Relaxed structures: In0.875Ga0.125As/In0.4375Ga0.5625As0.3125Sb0.6875 on In0.875Ga0.125As(001)

Each layer is strained to the substrate's lattice, and an alloy is one quasirandom cell.

Bulk In0.4375Ga0.5625As0.3125Sb0.6875, strained in its (001) plane (5 As, 9 Ga, 7 In and 11 Sb atoms), relaxed in r2SCAN+rVV10:
32
Lattice="8.5305 0 0 0 8.5305 0 0 0 12.5214" pbc="T T T"
In 0.049 8.497 0.631
Ga 4.217 0.068 0.741
Ga 4.33 4.213 0.833
Ga 8.489 4.291 0.753
As 6.422 4.34 2.162
Sb 2.127 4.251 2.284
Sb 6.335 8.443 2.284
Sb 2.191 0.025 2.397
In 6.399 2.275 3.802
Ga 6.385 6.234 3.754
Ga 2.151 6.356 3.837
Ga 2.135 2.185 3.877
Sb 8.527 6.281 5.337
Sb 4.272 6.267 5.363
Sb 0.093 2.25 5.463
Sb 4.173 2.252 5.489
In 0.021 8.502 6.998
In 4.237 8.484 7.031
Ga 0.124 4.297 7.085
Ga 4.126 4.309 7.111
Sb 6.392 4.253 8.473
As 2.12 4.348 8.597
Sb 6.412 0.034 8.707
Sb 2.109 8.439 8.811
Ga 2.062 6.226 10.218
In 2.146 2.288 10.301
In 6.477 6.329 10.282
In 6.372 2.224 10.372
As 0.114 6.238 11.743
As 0.003 2.28 11.848
Sb 4.164 6.353 11.819
As 4.254 2.184 11.938

A superlattice of the two layers (30 As, 18 Ga, 30 In and 18 Sb atoms), relaxed in r2SCAN:
96
Lattice="8.5305 0 0 0 8.5305 0 0 0 36.8817" pbc="T T T"
In 0.011 4.296 0.734
In 4.283 8.503 0.694
In 8.52 8.483 0.706
Ga 4.257 4.276 0.752
As 2.228 4.274 2.188
As 6.305 4.267 2.158
As 2.139 8.515 2.225
As 6.399 8.523 2.238
In 6.385 2.149 3.735
In 6.379 6.376 3.737
In 2.15 2.137 3.757
In 2.155 6.388 3.755
As 4.285 2.128 5.308
As 8.514 2.136 5.281
As 4.273 6.399 5.289
As 8.525 6.387 5.252
In 4.291 4.279 6.823
In 8.505 4.28 6.809
In 4.291 8.513 6.832
In 8.501 8.508 6.818
As 2.136 0.002 8.32
As 2.129 4.263 8.297
As 6.401 4.359 8.396
As 6.389 8.427 8.421
In 2.149 2.146 9.834
In 6.386 2.14 9.84
In 2.144 6.384 9.829
Ga 6.382 6.379 9.843
As 8.433 6.403 11.238
As 0.004 2.126 11.332
As 4.355 6.317 11.303
As 4.266 2.216 11.39
Ga 4.287 4.284 12.746
In 8.509 4.289 12.802
In 4.276 8.512 12.812
In 8.519 8.506 12.823
As 2.258 4.287 14.173
As 6.27 4.274 14.216
As 2.136 8.523 14.348
As 6.393 0.002 14.353
In 2.18 2.202 15.803
In 6.35 2.179 15.806
In 2.186 6.342 15.812
In 6.341 6.363 15.812
As 8.519 2.274 17.29
As 8.525 6.27 17.269
As 4.277 2.15 17.431
As 4.265 6.398 17.424
Ga 4.264 0.001 18.741
Ga 8.46 4.287 18.731
In 0.002 8.526 18.656
Ga 4.334 4.285 18.765
As 6.402 4.336 20.143
Sb 2.127 4.276 20.226
Sb 6.33 8.453 20.336
Sb 2.2 0.011 20.353
Ga 6.384 6.22 21.746
Ga 2.158 2.193 21.812
In 6.377 2.298 21.809
Ga 2.142 6.359 21.815
Sb 4.265 6.264 23.344
Sb 8.525 6.278 23.32
Sb 0.112 2.259 23.411
Sb 4.154 2.256 23.48
In 0.021 8.516 24.959
In 4.237 8.482 25.014
Ga 0.128 4.291 25.056
Ga 4.116 4.312 25.095
Sb 6.395 4.254 26.443
As 2.111 4.346 26.572
Sb 6.419 0.043 26.683
Sb 2.101 8.437 26.783
Ga 2.055 6.221 28.186
In 2.14 2.288 28.27
In 6.484 6.33 28.255
In 6.38 2.234 28.352
As 0.121 6.239 29.722
As 0.011 2.281 29.835
Sb 4.157 6.34 29.776
As 4.248 2.199 29.898
In 0.072 8.495 31.136
Ga 4.203 0.069 31.184
Ga 4.321 4.213 31.34
Ga 8.498 4.294 31.262
As 6.421 4.343 32.659
Sb 6.312 8.428 32.71
Sb 2.129 4.248 32.819
Sb 2.228 0.022 32.898
In 6.395 2.234 34.234
Ga 6.358 6.262 34.224
Ga 2.16 2.169 34.411
Ga 2.177 6.365 34.365
Sb 8.498 6.374 35.773
Sb 0.055 2.137 35.913
Sb 4.302 6.27 35.908
Sb 4.235 2.242 35.99
